Relaxed structures from a DFT study of CH2NC adsorbed on Si-terminated NiSi2(111)

They can include metastable forms and reference structures, such as a clean host or a free molecule. Learned potentials proposed many of the starting structures, and made any amorphous part.

A slab (C2H2NNi36Si72), relaxed in rev-vdW-DF2 with the first 54 atoms held:
113
Lattice="11.5344 0 0 -5.7672 9.9891 0 0 0 27.5" pbc="T T F"
Si 0 2.22 6
Si 3.845 2.22 6
Si 7.69 2.22 6
Si -1.922 5.55 6
Si 1.922 5.55 6
Si 5.767 5.55 6
Si -3.845 8.879 6
Si 0 8.879 6
Si 3.845 8.879 6
Ni 1.922 1.11 6.785
Ni 5.767 1.11 6.785
Ni 9.612 1.11 6.785
Ni 0 4.44 6.785
Ni 3.845 4.44 6.785
Ni 7.69 4.44 6.785
Ni -1.922 7.769 6.785
Ni 1.922 7.769 6.785
Ni 5.767 7.769 6.785
Si 0 0 7.57
Si 3.845 0 7.57
Si 7.69 0 7.57
Si -1.922 3.33 7.57
Si 1.922 3.33 7.57
Si 5.767 3.33 7.57
Si -3.845 6.659 7.57
Si 0 6.659 7.57
Si 3.845 6.659 7.57
Si 1.922 1.11 9.139
Si 5.767 1.11 9.139
Si 9.612 1.11 9.139
Si 0 4.44 9.139
Si 3.845 4.44 9.139
Si 7.69 4.44 9.139
Si -1.922 7.769 9.139
Si 1.922 7.769 9.139
Si 5.767 7.769 9.139
Ni 0 0 9.924
Ni 3.845 0 9.924
Ni 7.69 0 9.924
Ni -1.922 3.33 9.924
Ni 1.922 3.33 9.924
Ni 5.767 3.33 9.924
Ni -3.845 6.659 9.924
Ni 0 6.659 9.924
Ni 3.845 6.659 9.924
Si 0 2.22 10.709
Si 3.845 2.22 10.709
Si 7.69 2.22 10.709
Si -1.922 5.55 10.709
Si 1.922 5.55 10.709
Si 5.767 5.55 10.709
Si -3.845 8.879 10.709
Si 0 8.879 10.709
Si 3.845 8.879 10.709
Si -1.883 3.308 12.279
Si 1.948 3.31 12.279
Si 5.797 3.312 12.275
Si -3.804 6.628 12.272
Si 0.032 6.64 12.276
Si 3.875 6.636 12.274
Si -5.731 9.962 12.274
Si -1.895 9.973 12.272
Si 1.958 9.974 12.27
Ni 0.032 8.868 13.039
Ni 0.036 2.185 13.067
Ni 3.871 2.203 13.064
Ni 7.727 2.203 13.057
Ni -1.877 5.524 13.077
Ni 1.954 5.528 13.069
Ni 5.805 5.532 13.058
Ni -3.802 8.839 13.062
Ni 3.88 8.853 13.06
Si 1.961 1.07 13.84
Si 5.807 1.099 13.84
Si 3.884 4.419 13.842
Si 1.953 7.751 13.839
Si 9.646 1.083 13.851
Si 0.042 4.401 13.869
Si 7.728 4.42 13.856
Si -1.875 7.742 13.864
Si 5.802 7.743 13.859
Si 7.752 2.201 15.438
Si 5.81 5.513 15.44
Si -3.787 8.814 15.441
Si 3.891 8.836 15.444
Si 0.044 8.924 15.4
Si 0.059 2.176 15.465
Si 3.895 2.183 15.457
Si -1.85 5.512 15.468
Si 1.968 5.534 15.451
Ni 1.989 1.027 16.13
Ni 3.879 4.407 16.136
Ni 1.944 7.759 16.138
Ni 5.827 1.118 16.156
Ni 9.663 1.066 16.152
Ni 0.071 4.389 16.179
Ni 7.746 4.418 16.163
Ni -1.849 7.738 16.18
Ni 5.809 7.721 16.169
Si 1.994 3.219 16.919
Si -1.878 3.276 16.923
Si 5.809 3.325 16.883
Si -3.787 6.636 16.904
Si 3.865 6.622 16.916
Si -5.708 9.946 16.879
Si -1.854 9.955 16.905
Si 1.964 9.96 16.885
Si 0.043 6.722 16.954
C 0.428 5.282 18.022
C 1.66 3.445 18.82
N 1.101 4.783 18.94
H 0.914 2.696 19.146
H 2.559 3.34 19.444

A slab (C2H2NNi36Si72), relaxed in rev-vdW-DF2 with the first 54 atoms held:
113
Lattice="11.5344 0 0 -5.7672 9.9891 0 0 0 27.5" pbc="T T F"
Si 0 2.22 6
Si 3.845 2.22 6
Si 7.69 2.22 6
Si -1.922 5.55 6
Si 1.922 5.55 6
Si 5.767 5.55 6
Si -3.845 8.879 6
Si 0 8.879 6
Si 3.845 8.879 6
Ni 1.922 1.11 6.785
Ni 5.767 1.11 6.785
Ni 9.612 1.11 6.785
Ni 0 4.44 6.785
Ni 3.845 4.44 6.785
Ni 7.69 4.44 6.785
Ni -1.922 7.769 6.785
Ni 1.922 7.769 6.785
Ni 5.767 7.769 6.785
Si 0 0 7.57
Si 3.845 0 7.57
Si 7.69 0 7.57
Si -1.922 3.33 7.57
Si 1.922 3.33 7.57
Si 5.767 3.33 7.57
Si -3.845 6.659 7.57
Si 0 6.659 7.57
Si 3.845 6.659 7.57
Si 1.922 1.11 9.139
Si 5.767 1.11 9.139
Si 9.612 1.11 9.139
Si 0 4.44 9.139
Si 3.845 4.44 9.139
Si 7.69 4.44 9.139
Si -1.922 7.769 9.139
Si 1.922 7.769 9.139
Si 5.767 7.769 9.139
Ni 0 0 9.924
Ni 3.845 0 9.924
Ni 7.69 0 9.924
Ni -1.922 3.33 9.924
Ni 1.922 3.33 9.924
Ni 5.767 3.33 9.924
Ni -3.845 6.659 9.924
Ni 0 6.659 9.924
Ni 3.845 6.659 9.924
Si 0 2.22 10.709
Si 3.845 2.22 10.709
Si 7.69 2.22 10.709
Si -1.922 5.55 10.709
Si 1.922 5.55 10.709
Si 5.767 5.55 10.709
Si -3.845 8.879 10.709
Si 0 8.879 10.709
Si 3.845 8.879 10.709
Si -1.897 3.308 12.278
Si 1.955 3.311 12.274
Si 5.806 3.312 12.279
Si -3.814 6.641 12.277
Si 0.022 6.628 12.271
Si 3.878 6.637 12.274
Si -5.739 9.974 12.271
Si -1.884 9.973 12.271
Si 1.949 9.962 12.273
Ni -3.806 8.869 13.04
Ni 0.03 2.202 13.061
Ni 3.886 2.203 13.063
Ni 7.722 2.185 13.067
Ni -1.899 5.523 13.076
Ni 1.952 5.532 13.056
Ni 5.804 5.529 13.069
Ni 0.025 8.837 13.061
Ni 3.877 8.855 13.06
Si 1.955 1.1 13.844
Si 5.799 1.07 13.837
Si 3.876 4.419 13.842
Si 5.809 7.753 13.838
Si 9.649 1.083 13.851
Si 0.033 4.42 13.855
Si 7.721 4.401 13.868
Si -1.896 7.741 13.864
Si 1.959 7.743 13.857
Si 0.042 2.201 15.441
Si 1.983 5.515 15.438
Si 0.045 8.817 15.438
Si 3.901 8.838 15.444
Si -3.785 8.927 15.402
Si 3.897 2.186 15.457
Si 7.735 2.177 15.463
Si -1.892 5.514 15.465
Si 5.825 5.535 15.453
Ni 5.805 1.029 16.126
Ni 3.913 4.412 16.136
Ni 5.851 7.762 16.136
Ni 1.968 1.12 16.162
Ni 9.666 1.068 16.153
Ni 0.046 4.419 16.162
Ni 7.723 4.389 16.18
Ni -1.889 7.739 16.181
Ni 1.984 7.722 16.167
Si 5.799 3.221 16.916
Si -1.864 3.276 16.919
Si 1.983 3.329 16.886
Si 0.047 6.636 16.897
Si 3.927 6.626 16.917
Si 1.964 9.948 16.876
Si -5.708 9.961 16.888
Si -1.888 9.957 16.905
Si -3.782 6.724 16.953
C 7.355 5.286 18.02
C 6.121 3.452 18.82
N 6.681 4.789 18.937
H 6.864 2.703 19.152
H 5.218 3.349 19.438
